Relaxed structures from a DFT study of an O vacancy in amorphous Ga-Zn oxide (Ga:Zn = 2:1)

They can include metastable forms and reference structures, such as a clean host or a free molecule. Learned potentials proposed many of the starting structures, and made any amorphous part.

A periodic cell (Ga48O95Zn24, charge +2), relaxed in r2SCAN:
167
Lattice="12.9038 0 0 0 12.9038 0 0 0 12.9038" pbc="T T T"
Zn 10.063 8.945 0.012
Ga 5.646 2.627 0.101
O 6.663 6.277 0.09
O 10.957 2.485 0.172
O 9.115 0.064 0.3
O 5.866 0.689 0.321
O 0.7 3.969 0.265
Ga 5.018 9.486 0.383
O 9.347 5.013 0.508
Ga 12.381 10.788 0.521
O 3.748 3.07 0.555
Ga 9.28 3.157 0.574
Ga 2.689 7.362 0.649
Ga 12.776 7.479 0.646
O 4.394 11.165 0.551
O 1.784 0.83 1.004
O 6.614 9.06 1.184
O 11.674 12.422 1.236
O 3.863 8.494 1.49
O 9.446 10.2 1.484
O 12.406 9.167 1.56
Ga 5.319 12.325 1.614
O 11.814 6.2 1.655
O 1.426 6.54 1.653
Ga 6.973 7.25 1.654
O 8.773 7.348 1.714
Ga 9.891 11.975 1.659
O 5.826 3.063 1.936
Zn 12.842 0.979 1.951
Zn 0.101 4.643 1.962
Ga 10.044 6.089 1.984
Ga 7.796 10.026 2.185
O 9.041 2.671 2.364
Ga 4.009 3.413 2.36
O 6.92 11.715 2.35
Ga 2.538 0.639 2.672
O 12.397 2.683 2.804
Ga 7.326 2.916 2.985
O 4.097 12.609 2.974
O 3.831 5.028 3.097
O 5.901 7.128 3.104
Ga 4.484 8.279 3.236
Ga 12.059 9.042 3.368
O 9.456 12.313 3.403
O 0.963 0.153 3.48
O 3.018 2.284 3.472
Zn 10.554 3.064 3.502
O 10.147 5.076 3.54
Zn 2.162 5.992 3.459
O 7.201 4.584 3.746
O 10.699 7.848 3.744
Ga 7.71 12.617 3.825
O 0.576 4.904 3.912
O 7.951 9.386 3.913
O 7.042 1.391 3.983
Zn 5.455 5.456 4.048
O 5.033 9.872 3.958
O 11.917 10.745 4.044
O 3.06 7.621 4.189
O 0.391 8.028 4.29
Zn 12.075 6.367 4.446
Ga 0.163 3.161 4.517
Zn 3.834 11.364 4.522
Ga 8.676 5.194 4.638
O 1.967 10.677 4.563
Ga 0.455 11.765 4.668
Ga 9.274 8.338 4.772
Zn 10.268 11.206 4.908
Ga 1.834 8.889 4.963
Ga 6.531 9.948 5.023
O 11.408 3.114 5.309
O 8.357 6.857 5.275
O 7.16 11.655 5.317
Ga 2.956 2.289 5.382
Zn 6.11 1.706 5.623
O 1.123 2.081 5.692
O 4.216 1.096 5.904
O 5.069 6.139 5.856
O 3.095 3.957 6.043
O 9.073 4.194 6.135
O 9.773 9.512 6.113
O 6.322 3.465 6.219
Zn 3.458 7.04 6.241
O 9.622 12.424 6.195
O 11.722 5.952 6.268
O 12.746 12.385 6.283
Zn 6.776 6.877 6.362
O 6.478 8.792 6.435
O 4.442 11.278 6.422
Ga 10.895 4.356 6.593
O 2.723 8.809 6.568
Zn 4.858 4.442 6.867
O 1.904 6.268 7.022
Ga 7.945 12.254 7.045
Ga 0.492 0.982 7.125
O 6.635 0.641 7.185
O 12.548 8.867 7.175
Ga 7.691 3.89 7.321
Zn 0.15 7.015 7.329
Ga 4.892 12.879 7.268
Ga 3.39 10.201 7.51
Ga 2.226 4.59 7.584
Ga 10.825 9.272 7.611
Ga 10.752 12.563 7.625
O 7.054 5.59 7.817
O 11.751 1.154 8.085
Ga 6.415 9.313 8.159
Zn 0.399 10.212 8.342
O 7.203 10.961 8.254
O 2.046 11.104 8.318
O 1.736 1.141 8.438
O 10.838 4.194 8.396
O 11.253 10.959 8.42
O 0.795 3.975 8.525
O 3.866 4.251 8.527
O 9.051 12.886 8.586
O 4.644 9.377 8.699
O 7.979 3.089 8.897
O 4.509 12.77 9.011
O 10.375 8.367 9.249
Ga 12.281 4.881 9.328
O 12.703 6.643 9.271
O 7.246 8.045 9.305
Ga 8.479 1.456 9.488
Ga 7.019 6.123 9.523
Zn 2.589 12.585 9.452
Zn 1.573 2.586 9.684
Ga 11.587 1.436 9.908
Zn 9.618 4.063 9.97
Ga 7.438 11.489 10.059
Ga 4.381 3.981 10.247
Ga 8.792 8.677 10.196
O 0.121 9.4 10.155
O 9.922 2.119 10.442
O 5.424 5.636 10.416
Ga 11.932 7.887 10.361
Zn 10.834 11.045 10.428
Ga 4.609 9.873 10.479
O 8.9 10.484 10.463
Zn 5.011 0.786 10.599
O 8.38 5.489 10.566
O 7.336 0.413 10.659
O 0.019 2.285 10.848
O 11.528 12.778 10.83
O 2.718 3.505 10.972
O 11.41 4.663 10.954
O 2.966 10.419 10.969
O 5.996 10.892 10.991
O 5.38 2.67 11.13
O 3.124 0.442 11.27
Ga 1.388 9.617 11.44
O 4.874 8.445 11.75
Ga 5.169 6.618 11.943
O 8.764 7.945 11.865
Ga 12.204 3.483 12.084
O 11.544 7.612 12.137
O 11.104 10.396 12.22
Ga 8.465 6.177 12.271
Zn 10.868 0.609 12.426
Zn 2.503 1.873 12.413
O 1.408 8.054 12.434
Ga 7.608 0.736 12.499
Zn 2.786 11.889 12.505
Zn 2.43 4.536 12.618
O 7.679 2.584 12.724
O 3.622 6.027 12.694
O 1.117 10.943 12.723

A periodic cell (Ga48O95Zn24, charge +2), relaxed in HSE06:
167
Lattice="12.9038 0 0 0 12.9038 0 0 0 12.9038" pbc="T T T"
Zn 10.057 8.952 0.008
Ga 5.651 2.614 0.102
O 6.663 6.277 0.094
O 10.945 2.492 0.157
O 9.112 0.067 0.31
O 5.875 0.681 0.326
O 0.687 3.991 0.251
Ga 5.025 9.467 0.383
O 9.338 5.008 0.499
Ga 12.384 10.792 0.521
O 4.418 11.148 0.549
O 3.758 3.064 0.554
Ga 9.273 3.155 0.573
Ga 12.763 7.487 0.649
Ga 2.679 7.351 0.655
O 1.776 0.861 1.026
O 6.615 9.057 1.196
O 11.672 12.42 1.239
O 3.864 8.48 1.482
O 9.433 10.21 1.476
O 11.806 6.204 1.644
O 12.408 9.175 1.564
Ga 5.322 12.317 1.611
O 1.422 6.54 1.665
Ga 6.98 7.25 1.652
O 8.775 7.333 1.714
Ga 9.891 11.976 1.66
O 5.83 3.051 1.933
Zn 12.85 0.979 1.965
Zn 0.104 4.658 1.956
Ga 10.041 6.074 1.972
Ga 7.796 10.029 2.189
O 9.033 2.675 2.359
Ga 4.018 3.401 2.355
O 6.917 11.711 2.358
Ga 2.542 0.644 2.676
O 12.386 2.684 2.812
Ga 7.324 2.911 2.984
O 4.094 12.602 2.958
O 3.836 5.009 3.097
O 5.896 7.121 3.087
Ga 4.487 8.274 3.228
Ga 12.065 9.051 3.371
O 9.449 12.305 3.402
O 0.974 0.155 3.485
O 3.038 2.28 3.476
Zn 10.548 3.066 3.5
O 10.126 5.071 3.526
Zn 2.174 5.979 3.454
O 7.194 4.566 3.761
O 10.714 7.857 3.756
Ga 7.709 12.613 3.828
O 0.576 4.904 3.909
O 7.962 9.38 3.909
O 7.052 1.388 3.984
Zn 5.454 5.462 4.048
O 5.042 9.855 3.965
O 11.925 10.75 4.047
O 3.066 7.618 4.183
O 0.398 8.046 4.292
Ga 0.146 3.172 4.516
Zn 12.096 6.387 4.458
O 1.973 10.671 4.532
Zn 3.839 11.35 4.508
Ga 8.668 5.195 4.631
Ga 0.469 11.763 4.662
Ga 9.283 8.333 4.774
Ga 1.852 8.893 4.944
Zn 10.276 11.213 4.912
Ga 6.546 9.935 5.016
O 11.399 3.127 5.313
O 8.353 6.858 5.262
O 7.166 11.64 5.311
Ga 2.945 2.308 5.383
Zn 6.114 1.718 5.621
O 1.114 2.095 5.684
O 4.214 1.131 5.907
O 5.073 6.143 5.86
O 3.081 3.965 6.062
O 9.071 4.217 6.139
O 9.784 9.503 6.113
O 6.323 3.466 6.24
Zn 3.465 7.055 6.249
O 9.62 12.417 6.207
O 11.739 5.953 6.27
O 12.784 12.377 6.278
Zn 6.782 6.879 6.367
O 6.489 8.796 6.437
O 4.415 11.302 6.421
O 2.737 8.831 6.547
Ga 10.891 4.372 6.59
Zn 4.853 4.443 6.865
Ga 7.936 12.249 7.038
Ga 0.479 0.986 7.109
O 1.928 6.294 7.066
O 6.629 0.628 7.162
O 12.546 8.872 7.195
Ga 4.881 12.9 7.249
Ga 7.695 3.902 7.323
Zn 0.157 7.022 7.347
Ga 3.392 10.209 7.511
Ga 2.237 4.612 7.607
Ga 10.826 9.278 7.615
Ga 10.721 12.565 7.651
O 7.06 5.598 7.825
O 11.744 1.141 8.083
Ga 6.42 9.317 8.157
O 7.213 10.957 8.253
O 1.709 1.159 8.428
O 10.842 4.208 8.39
Zn 0.397 10.216 8.357
O 11.242 10.963 8.423
O 2.059 11.085 8.359
O 0.804 4.006 8.542
O 3.873 4.259 8.536
O 9.032 12.894 8.584
O 4.651 9.377 8.689
O 7.979 3.086 8.888
O 4.495 12.821 8.988
Ga 12.275 4.89 9.33
O 12.69 6.648 9.282
O 7.244 8.046 9.304
O 10.368 8.376 9.252
Zn 2.585 12.622 9.42
Ga 8.472 1.461 9.492
Ga 7.014 6.126 9.527
Zn 1.554 2.601 9.684
Ga 11.577 1.44 9.903
Zn 9.618 4.068 9.958
Ga 7.434 11.487 10.055
Ga 4.388 3.971 10.248
Ga 8.786 8.674 10.197
O 0.119 9.392 10.163
O 9.918 2.126 10.425
O 5.429 5.626 10.427
Ga 11.922 7.893 10.363
Zn 10.819 11.051 10.437
Ga 4.617 9.836 10.474
O 8.887 10.478 10.466
Zn 5.005 0.781 10.597
O 8.372 5.493 10.566
O 7.347 0.405 10.664
O 0.004 2.286 10.843
O 11.503 12.789 10.827
O 11.409 4.66 10.948
O 2.734 3.481 10.971
O 2.981 10.344 11.004
O 5.979 10.895 10.957
O 5.381 2.662 11.134
O 3.126 0.414 11.273
Ga 1.378 9.594 11.449
O 4.917 8.43 11.751
O 8.766 7.938 11.861
Ga 5.167 6.602 11.951
Ga 12.197 3.484 12.079
O 11.543 7.624 12.137
O 11.106 10.401 12.226
Ga 8.459 6.175 12.268
Zn 10.865 0.609 12.436
Zn 2.522 1.842 12.423
Ga 7.611 0.732 12.499
O 1.394 8.042 12.45
Zn 2.816 11.829 12.469
Zn 2.429 4.519 12.601
O 7.676 2.576 12.725
O 3.608 6.03 12.684
O 1.115 10.935 12.714

A periodic cell (Ga48O95Zn24, charge +2), relaxed in r2SCAN:
167
Lattice="12.9038 0 0 0 12.9038 0 0 0 12.9038" pbc="T T T"
O 10.924 2.476 0.133
Ga 5.624 2.628 0.085
O 6.633 6.254 0.102
O 0.682 3.846 0.244
O 9.071 0.077 0.256
O 5.831 0.668 0.262
Ga 4.912 9.433 0.422
O 9.403 5.041 0.491
Ga 12.461 7.629 0.463
Ga 12.274 10.838 0.473
O 3.755 3.099 0.592
Ga 9.274 3.188 0.55
O 4.337 11.132 0.568
Ga 2.605 7.204 0.719
O 1.793 0.782 0.963
O 6.529 9.043 1.228
O 11.608 12.455 1.2
O 9.336 10.262 1.437
O 3.774 8.404 1.499
O 12.233 9.216 1.502
O 11.911 6.288 1.595
O 8.772 7.335 1.608
Ga 9.824 12.028 1.641
Ga 5.273 12.328 1.577
O 1.855 5.915 1.711
Ga 6.957 7.234 1.66
Zn 12.832 0.988 1.899
O 5.852 2.967 1.938
Zn 0.234 4.694 1.927
Ga 10.108 6.141 1.959
Ga 7.708 10.059 2.175
O 9.067 2.663 2.332
Ga 4.063 3.357 2.404
O 6.865 11.746 2.352
Ga 2.504 0.62 2.656
O 12.408 2.67 2.778
Ga 7.363 2.908 2.97
O 4.074 12.609 2.961
O 5.895 7.088 3.117
Ga 4.456 8.211 3.243
Ga 12.011 9.042 3.327
O 0.921 0.123 3.433
O 4.011 4.847 3.363
O 9.411 12.327 3.389
O 2.958 2.265 3.452
Zn 10.581 3.062 3.452
O 10.239 5.102 3.493
Zn 2.332 5.759 3.633
O 7.307 4.599 3.677
O 10.66 7.832 3.673
Ga 7.668 12.63 3.83
O 7.915 9.384 3.882
O 4.987 9.83 3.94
O 7.085 1.424 4.024
O 0.593 4.875 3.952
O 11.882 10.739 4.01
Zn 5.612 5.433 4.183
O 3.045 7.555 4.219
O 0.364 8.035 4.216
Zn 12.126 6.344 4.43
Ga 0.155 3.13 4.489
O 1.935 10.647 4.513
Zn 3.8 11.34 4.488
Ga 8.762 5.207 4.596
Ga 0.43 11.746 4.636
Ga 9.253 8.344 4.718
Ga 1.817 8.858 4.93
Zn 10.241 11.222 4.867
Ga 6.492 9.938 4.993
O 8.357 6.855 5.23
O 11.401 3.095 5.285
O 7.11 11.645 5.3
Ga 2.937 2.314 5.361
Zn 6.108 1.766 5.63
O 1.113 2.054 5.664
O 4.224 1.154 5.876
O 5.087 6.171 5.947
O 9.762 9.52 6.048
O 3.06 3.973 6.055
O 9.097 4.194 6.092
O 6.321 3.55 6.166
O 11.708 5.953 6.245
O 9.584 12.417 6.166
Zn 3.477 7.085 6.291
O 12.726 12.366 6.255
Zn 6.821 6.896 6.391
O 6.453 8.798 6.411
O 4.372 11.315 6.401
Ga 10.913 4.338 6.577
O 2.691 8.843 6.552
Zn 4.829 4.44 6.891
O 1.909 6.298 7.045
Ga 7.906 12.258 7.016
Ga 0.457 0.977 7.089
Ga 4.854 0.016 7.236
O 6.614 0.656 7.165
O 12.527 8.869 7.181
Ga 7.711 3.923 7.277
Zn 0.133 7.01 7.306
Ga 3.34 10.241 7.509
Ga 2.215 4.612 7.6
Ga 10.795 9.291 7.551
Ga 10.717 12.561 7.591
O 7.16 5.623 7.814
O 11.707 1.155 8.031
Ga 6.352 9.327 8.129
O 7.17 10.962 8.223
O 1.676 1.167 8.415
O 10.825 4.171 8.38
Zn 0.375 10.187 8.383
O 11.211 10.957 8.4
O 2.013 11.092 8.399
O 0.783 3.99 8.523
O 3.845 4.24 8.55
O 9.019 12.885 8.56
O 4.6 9.422 8.704
O 7.958 3.111 8.854
O 4.431 12.863 8.96
O 12.63 6.635 9.224
O 10.285 8.394 9.174
Ga 12.259 4.865 9.321
O 7.177 8.048 9.258
Ga 8.456 1.48 9.439
Zn 2.54 12.652 9.433
Ga 7.027 6.105 9.527
Zn 1.565 2.605 9.685
Ga 11.553 1.445 9.852
Zn 9.604 4.081 9.969
Ga 7.381 11.542 10.012
Ga 8.708 8.685 10.137
O 0.115 9.321 10.177
Ga 4.362 3.94 10.273
Ga 11.82 7.889 10.253
O 9.896 2.131 10.404
O 5.449 5.603 10.404
Zn 10.72 11.086 10.38
Ga 4.584 9.905 10.495
O 8.794 10.491 10.467
O 7.342 0.454 10.625
O 8.402 5.522 10.586
Zn 5.011 0.584 10.685
O 12.883 2.279 10.79
O 11.477 12.785 10.781
O 11.402 4.666 10.948
O 5.817 11.173 10.886
O 2.696 3.483 11.015
O 5.337 2.605 11.133
O 2.938 10.261 11.114
O 3.078 0.385 11.282
Ga 1.332 9.523 11.51
O 5.027 8.499 11.723
O 8.583 8.002 11.821
Ga 5.179 6.645 11.896
O 11.284 7.629 11.987
Ga 12.188 3.457 12.057
O 11.026 10.408 12.154
Ga 8.457 6.22 12.3
Zn 10.808 0.633 12.366
Zn 2.502 1.889 12.393
Ga 7.582 0.778 12.459
O 3.554 6.114 12.471
Zn 2.693 11.868 12.536
O 1.245 7.972 12.618
O 7.662 2.618 12.713
Zn 2.429 4.544 12.728
O 1.038 10.89 12.736
Zn 9.818 9.087 12.819

A periodic cell (Ga48O95Zn24, charge +2), relaxed in HSE06:
167
Lattice="12.9038 0 0 0 12.9038 0 0 0 12.9038" pbc="T T T"
O 10.908 2.489 0.119
Ga 5.629 2.62 0.089
O 6.632 6.259 0.096
O 0.662 3.886 0.229
O 9.068 0.084 0.272
O 5.843 0.667 0.28
Ga 4.921 9.423 0.415
O 9.386 5.043 0.485
Ga 12.453 7.639 0.47
Ga 12.277 10.84 0.473
O 3.762 3.1 0.59
Ga 9.263 3.191 0.551
O 4.364 11.124 0.563
Ga 2.603 7.206 0.713
O 1.795 0.799 0.977
O 6.532 9.042 1.234
O 11.606 12.45 1.202
O 9.326 10.272 1.429
O 3.779 8.401 1.488
O 12.238 9.225 1.508
O 11.895 6.297 1.589
O 8.77 7.33 1.624
Ga 9.824 12.028 1.645
Ga 5.282 12.32 1.58
O 1.86 5.928 1.71
Ga 6.961 7.236 1.65
Zn 12.845 0.977 1.914
O 5.853 2.968 1.936
Zn 0.236 4.72 1.918
Ga 10.099 6.131 1.949
Ga 7.711 10.055 2.179
O 9.055 2.673 2.328
Ga 4.066 3.349 2.4
O 6.867 11.737 2.359
Ga 2.515 0.621 2.657
O 12.396 2.657 2.787
O 4.077 12.6 2.949
Ga 7.358 2.904 2.972
O 5.886 7.082 3.092
Ga 4.459 8.21 3.231
Ga 12.019 9.051 3.333
O 0.939 0.117 3.434
Zn 10.576 3.064 3.448
O 4.004 4.829 3.365
O 9.408 12.32 3.391
O 2.977 2.257 3.454
O 10.214 5.1 3.481
Zn 2.335 5.758 3.621
O 7.294 4.58 3.702
O 10.675 7.842 3.69
Ga 7.668 12.623 3.831
O 0.588 4.874 3.941
O 7.927 9.379 3.881
O 4.999 9.815 3.947
O 7.085 1.415 4.016
O 11.893 10.743 4.017
Zn 5.6 5.441 4.17
O 3.053 7.556 4.21
O 0.375 8.047 4.215
Zn 12.14 6.36 4.436
Ga 0.138 3.137 4.486
O 1.946 10.638 4.482
Zn 3.808 11.325 4.478
Ga 8.752 5.209 4.593
Ga 0.45 11.74 4.63
Ga 9.263 8.34 4.724
Ga 1.835 8.86 4.911
Zn 10.256 11.232 4.879
Ga 6.508 9.922 4.987
O 8.355 6.858 5.221
O 11.392 3.111 5.286
O 7.117 11.63 5.293
Ga 2.923 2.328 5.359
Zn 6.108 1.767 5.623
O 1.101 2.066 5.658
O 4.217 1.179 5.875
O 5.091 6.171 5.944
O 3.047 3.975 6.075
O 9.095 4.216 6.098
O 9.774 9.513 6.051
O 6.321 3.537 6.19
O 11.727 5.955 6.245
O 9.578 12.41 6.186
O 12.777 12.351 6.25
Zn 3.483 7.095 6.296
Zn 6.825 6.895 6.393
O 6.46 8.8 6.415
O 4.347 11.334 6.404
O 2.703 8.859 6.531
Ga 10.91 4.355 6.572
Zn 4.824 4.439 6.883
Ga 7.891 12.246 7.008
O 6.604 0.638 7.142
Ga 0.446 0.973 7.076
O 1.931 6.317 7.083
Ga 4.839 0.034 7.22
O 12.524 8.874 7.2
Ga 7.712 3.928 7.278
Zn 0.141 7.016 7.322
Ga 3.342 10.241 7.508
Ga 2.228 4.63 7.623
Ga 10.796 9.296 7.558
Ga 10.673 12.562 7.633
O 7.157 5.622 7.818
O 11.697 1.136 8.031
Ga 6.357 9.325 8.129
O 7.181 10.953 8.223
O 1.64 1.173 8.418
O 10.835 4.182 8.37
Zn 0.378 10.191 8.393
O 11.198 10.96 8.407
O 2.033 11.067 8.438
O 0.796 4.019 8.545
O 3.854 4.248 8.558
O 8.988 12.886 8.569
O 4.606 9.42 8.697
O 7.961 3.105 8.845
O 4.416 0.02 8.939
O 12.619 6.641 9.233
O 10.282 8.402 9.179
Ga 12.256 4.875 9.322
O 7.179 8.046 9.257
Zn 2.539 12.674 9.411
Ga 8.446 1.484 9.45
Ga 7.019 6.104 9.525
Zn 1.544 2.615 9.689
Ga 11.547 1.447 9.85
Zn 9.606 4.085 9.951
Ga 7.381 11.541 10.007
Ga 8.705 8.681 10.139
O 0.117 9.317 10.183
Ga 4.367 3.93 10.273
Ga 11.816 7.897 10.256
O 9.893 2.136 10.387
O 5.451 5.596 10.41
Zn 10.71 11.087 10.392
Ga 4.588 9.883 10.489
O 8.782 10.483 10.474
O 7.347 0.446 10.636
O 8.392 5.521 10.577
Zn 5.008 0.584 10.672
O 12.867 2.281 10.791
O 5.804 11.173 10.848
O 11.45 12.795 10.782
O 11.397 4.665 10.94
O 2.709 3.46 11.015
O 5.338 2.602 11.141
O 2.958 10.196 11.157
O 3.085 0.358 11.284
Ga 1.327 9.509 11.516
O 5.062 8.493 11.72
O 8.595 7.99 11.818
Ga 5.175 6.64 11.895
O 11.291 7.639 11.987
Ga 12.178 3.464 12.053
O 11.031 10.407 12.16
Ga 8.447 6.212 12.287
Zn 10.803 0.638 12.378
Zn 2.531 1.862 12.398
Ga 7.582 0.776 12.466
O 3.545 6.122 12.46
Zn 2.716 11.825 12.517
O 1.235 7.972 12.631
O 7.658 2.613 12.714
Zn 2.427 4.536 12.708
O 1.033 10.889 12.722
Zn 9.816 9.091 12.819

A periodic cell (Ga48O95Zn24, charge +2), relaxed in r2SCAN:
167
Lattice="12.9038 0 0 0 12.9038 0 0 0 12.9038" pbc="T T T"
Ga 5.519 2.754 0.038
Ga 12.147 11.137 0.052
Zn 2.543 11.899 0.07
O 9.09 0.407 0.23
Zn 2.608 4.672 0.158
O 6.66 6.254 0.164
Zn 9.891 8.875 0.209
Ga 4.534 9.327 0.302
O 1.033 3.464 0.379
Ga 9.487 3.3 0.48
O 9.507 5.156 0.502
O 3.785 3.058 0.741
O 11.562 9.573 0.922
O 4.168 11.028 0.905
O 9.053 10.538 0.985
O 1.917 0.63 1.18
O 11.597 12.523 1.215
O 12.022 6.017 1.294
O 6.29 9.091 1.332
O 8.83 7.411 1.513
Ga 1.842 7.547 1.453
O 3.633 8.209 1.493
Ga 9.784 12.175 1.478
Ga 6.963 7.344 1.638
O 2.013 5.748 1.751
Zn 12.85 0.918 1.924
O 6.045 2.931 1.869
Zn 0.347 4.499 1.966
Ga 10.284 6.257 1.992
Ga 7.629 10.165 1.989
O 9.201 2.745 2.252
Ga 4.274 3.211 2.518
Ga 4.905 11.361 2.512
O 6.704 11.743 2.476
O 0.936 8.598 2.658
Ga 12.08 9.153 2.663
O 12.471 2.648 2.759
Ga 2.498 0.546 2.941
Ga 7.517 2.934 2.963
O 5.996 7.093 3.169
Ga 4.484 8.119 3.164
O 9.323 12.318 3.238
O 10.814 7.875 3.266
Zn 10.674 3.087 3.441
O 4.248 4.71 3.473
O 10.445 5.166 3.543
O 0.813 0.218 3.596
O 3.136 2.192 3.596
O 3.846 12.374 3.552
O 8.061 9.431 3.701
O 7.505 4.558 3.821
Zn 2.532 5.518 3.771
O 5.012 9.865 3.83
O 11.842 10.63 3.798
Ga 7.636 12.685 3.828
O 0.757 4.708 3.985
O 7.194 1.514 4.112
O 3.085 7.443 4.155
Zn 5.804 5.438 4.281
Ga 0.247 2.98 4.495
Ga 9.469 8.346 4.467
O 1.745 10.55 4.514
Ga 0.295 11.65 4.549
Zn 12.287 6.101 4.558
Ga 1.652 8.698 4.587
Zn 10.179 11.166 4.618
Ga 8.989 5.172 4.718
Ga 6.647 9.916 4.85
Zn 3.542 11.038 5.039
O 8.578 6.899 5.128
O 0.33 7.645 5.131
O 11.484 2.967 5.289
O 7.125 11.638 5.29
Ga 3.107 2.45 5.506
O 1.287 2.06 5.713
Zn 6.302 1.899 5.788
O 9.909 9.5 5.858
O 5.254 6.255 6.009
O 9.615 12.39 5.971
O 3.135 4.163 6.101
O 4.412 1.401 6.162
O 9.284 4.149 6.249
O 3.047 9.109 6.207
O 12.658 12.388 6.185
Zn 7.037 6.961 6.328
Zn 3.619 7.259 6.251
O 6.547 8.857 6.32
O 6.458 3.679 6.386
O 11.851 5.709 6.387
Ga 11.108 4.123 6.727
O 4.359 11.468 6.733
Ga 0.571 0.95 7.027
Zn 4.929 4.577 7.046
Ga 7.999 12.232 6.968
Zn 0.284 7.147 7.086
Ga 10.921 12.64 7.232
O 6.778 0.682 7.259
O 2.171 6.574 7.295
Ga 10.865 9.431 7.429
Ga 4.952 0.18 7.478
Ga 7.878 4.058 7.454
O 12.596 8.983 7.461
Ga 3.356 10.177 7.644
Ga 2.359 4.841 7.697
O 11.783 1.284 7.812
O 7.581 5.835 7.819
Ga 6.385 9.404 8.036
O 7.165 11.039 8.235
O 11.298 11.127 8.28
O 1.724 1.036 8.397
O 9.246 12.82 8.397
O 11.174 3.918 8.616
O 0.986 4.072 8.6
Zn 0.391 10.32 8.619
O 3.895 4.377 8.67
O 4.662 9.307 8.728
O 2.163 10.928 8.775
O 7.975 3.04 8.974
O 12.577 6.743 9.036
O 10.262 8.655 9.086
O 4.494 0.206 9.202
O 7.337 8.299 9.204
Ga 8.553 1.345 9.298
Ga 11.473 2.23 9.365
Ga 12.525 5.01 9.411
Ga 7.177 6.438 9.468
Zn 1.718 2.527 9.62
Zn 2.611 12.664 9.56
Zn 10.376 11.555 9.944
Ga 11.809 8.061 9.999
O 5.547 6.052 10.105
Ga 7.222 11.53 10.054
Ga 8.796 8.875 10.211
O 10.075 1.599 10.333
O 0.13 9.405 10.37
O 7.462 0.416 10.5
Ga 4.151 4.357 10.494
Ga 4.598 9.639 10.531
O 12.83 2.287 10.596
O 8.758 10.671 10.552
Zn 7.488 3.809 10.743
O 8.297 5.576 10.677
O 5.665 11.104 10.906
O 2.807 3.139 11.034
Zn 4.869 0.11 11.108
O 5.652 3.562 11.315
O 12.49 5.053 11.319
O 2.918 0.178 11.491
O 11.391 11.962 11.494
O 3.134 9.705 11.64
O 11.189 7.619 11.683
Ga 1.332 9.305 11.736
Ga 5.271 6.582 11.831
O 8.615 8.115 11.849
O 5.316 8.428 11.773
O 3.711 5.638 11.871
Zn 10.758 0.811 12.041
Ga 12.581 3.357 12.08
Ga 7.612 0.959 12.292
O 8.007 2.8 12.378
Ga 8.476 6.324 12.358
Zn 2.479 1.878 12.547
Ga 12.421 6.567 12.474
O 5.811 0.934 12.644
O 1.089 7.657 12.642
O 11.104 2.585 12.879
O 1.006 10.745 12.859
